Relaxed structures: Mg3Y2Lu2Co2

The Y and Lu atoms of Mg3Y2Lu2Co2 were arranged in different patterns on the sites that they share. All patterns used one cell of 18 atoms with 8 of these sites, and the atoms and the lattice relaxed.

Mg3Y2Lu2Co2 (P2/m), relaxed in r2SCAN:
{"group": "P2/m", "cell": {"a": 7.421, "b": 3.647, "c": 8.169, "beta": 109.81}, "sites": [["Co", "2n", 0.3586, 0.5, 0.8967], ["Lu", "2m", 0.3968, 0, 0.1743], ["Mg", "1b", 0, 0.5, 0], ["Mg", "2n", 0.2949, 0.5, 0.4988], ["Y", "2m", 0.101, 0, 0.7291]]}

Mg3Y2Lu2Co2 (P2/m), relaxed in PBEsol:
{"group": "P2/m", "cell": {"a": 7.332, "b": 3.617, "c": 8.059, "beta": 109.58}, "sites": [["Co", "2n", 0.3541, 0.5, 0.892], ["Lu", "2m", 0.3974, 0, 0.1714], ["Mg", "1b", 0, 0.5, 0], ["Mg", "2n", 0.2955, 0.5, 0.5013], ["Y", "2m", 0.0973, 0, 0.7274]]}

Mg3Y2Lu2Co2 (C2/m), C2/m order with 75% unlike pairs, relaxed in PBEsol:
{"group": "C2/m", "cell": {"a": 16.029, "b": 7.268, "c": 7.331, "beta": 109.81}, "sites": [["Co", "8j", 0.1964, 0.2463, 0.3523], ["Lu", "4i", 0.1133, 0, 0.0977], ["Lu", "4i", 0.1649, 0.5, 0.603], ["Mg", "4e", 0.25, 0.25, 0], ["Mg", "8j", 0.0001, 0.2517, 0.29], ["Y", "4i", 0.1147, 0.5, 0.0994], ["Y", "4i", 0.1588, 0, 0.601]]}

Mg3Y2Lu2Co2 (Pm), relaxed in r2SCAN:
{"group": "Pm", "cell": {"a": 7.431, "b": 3.671, "c": 8.105, "beta": 110.18}, "sites": [["Co", "1b", 0.3617, 0.5, 0.8938], ["Co", "1b", 0.6475, 0.5, 0.1003], ["Lu", "1a", 0.6026, 0, 0.822], ["Lu", "1a", 0.8958, 0, 0.269], ["Mg", "1b", 0.289, 0.5, 0.4993], ["Mg", "1b", 0.7119, 0.5, 0.5028], ["Mg", "1b", 0.9925, 0.5, 0.001], ["Y", "1a", 0.1012, 0, 0.7298], ["Y", "1a", 0.3978, 0, 0.182]]}

Mg3Y2Lu2Co2 (Pm), relaxed in PBEsol:
{"group": "Pm", "cell": {"a": 7.343, "b": 3.637, "c": 8.001, "beta": 109.89}, "sites": [["Co", "1b", 0.3561, 0.5, 0.8894], ["Co", "1b", 0.6509, 0.5, 0.1045], ["Lu", "1a", 0.602, 0, 0.8256], ["Lu", "1a", 0.8996, 0, 0.2714], ["Mg", "1b", 0.2906, 0.5, 0.5009], ["Mg", "1b", 0.7104, 0.5, 0.5009], ["Mg", "1b", 0.9944, 0.5, 0.0012], ["Y", "1a", 0.0975, 0, 0.7274], ["Y", "1a", 0.3984, 0, 0.1787]]}

Mg3Y2Lu2Co2 (C2/m), C2/m order with 42% unlike pairs, relaxed in r2SCAN:
{"group": "C2/m", "cell": {"a": 16.219, "b": 7.341, "c": 7.424, "beta": 110.11}, "sites": [["Co", "8j", 0.0514, 0.2432, 0.6432], ["Lu", "4i", 0.0896, 0, 0.3999], ["Lu", "4i", 0.1356, 0, 0.8951], ["Mg", "4g", 0, 0.239, 0], ["Mg", "8j", 0.2491, 0.2487, 0.2884], ["Y", "4i", 0.0903, 0.5, 0.3955], ["Y", "4i", 0.1341, 0.5, 0.9]]}

Mg3Y2Lu2Co2 (C2/m), C2/m order with 42% unlike pairs, relaxed in PBEsol:
{"group": "C2/m", "cell": {"a": 16.009, "b": 7.266, "c": 7.346, "beta": 109.85}, "sites": [["Co", "8j", 0.0536, 0.2448, 0.6477], ["Lu", "4i", 0.0876, 0, 0.4005], ["Lu", "4i", 0.1367, 0, 0.8988], ["Mg", "4g", 0, 0.2406, 0], ["Mg", "8j", 0.25, 0.2513, 0.7099], ["Y", "4i", 0.0888, 0.5, 0.3959], ["Y", "4i", 0.1354, 0.5, 0.9035]]}
